Relaxed point defects in HfPd9Sn2 (P4/mmm)

Each is one defect in a periodic cell, named by the atoms that it adds and removes. Nearby atoms may have rearranged, and its site needn't be the most stable one. Unless it was free, the lattice is the bulk crystal's, which may come from another functional.

One interstitial H atom (HHf4Pd36Sn8), relaxed in r2SCAN with the lattice free:
49
Lattice="8.0011 0 0 -4.0006 -4.0006 11.9851 -16.0023 -16.0023 23.9702" pbc="T T T"
Pd -1.98 -1.989 3.96
Pd 2.021 -1.989 3.961
Pd 2.021 -3.974 5.968
Sn -3.965 -3.975 7.983
Sn 0.006 -3.975 7.983
Pd -3.978 -5.99 10.002
Pd 0.019 -5.99 10.002
Pd -1.98 -3.989 10.012
Pd 2.021 -3.988 10.002
Pd -5.98 -5.99 11.953
Pd -1.98 -5.99 11.961
Pd -5.98 -7.99 13.91
Pd -1.98 -7.989 13.919
Pd -3.98 -5.99 13.91
Pd 0.021 -5.99 13.91
Pd -9.981 -9.99 15.934
Pd -5.98 -9.99 15.946
Sn -7.966 -7.975 15.938
Sn -3.995 -7.975 15.938
H -9.981 -9.99 17.953
Pd -7.965 -9.99 17.953
Pd -3.996 -9.99 17.953
Pd -5.98 -7.988 17.953
Sn -11.996 -12.005 19.968
Sn -7.966 -12.005 19.968
Pd -9.981 -9.99 19.973
Pd -5.98 -9.99 19.96
Pd -11.981 -13.991 21.997
Pd -7.98 -13.991 21.997
Pd -9.981 -11.992 21.988
Pd -5.98 -11.991 21.997
Pd -9.981 -13.991 23.946
Hf -11.981 -11.991 23.946
Hf -7.981 -11.991 23.946
Pd -13.981 -13.991 23.953
Pd -13.981 -15.993 25.904
Pd -9.981 -15.992 25.895
Pd -11.98 -13.991 25.904
Pd -7.982 -13.991 25.904
Sn -15.996 -16.006 27.923
Sn -11.966 -16.006 27.923
Pd -15.984 -17.991 29.938
Pd -11.979 -17.991 29.938
Pd -13.981 -16.007 29.938
Pd -9.981 -15.993 29.938
Pd -17.982 -17.991 31.947
Pd -13.981 -17.991 31.945
Hf -19.982 -19.992 35.931
Hf -15.982 -19.992 35.931
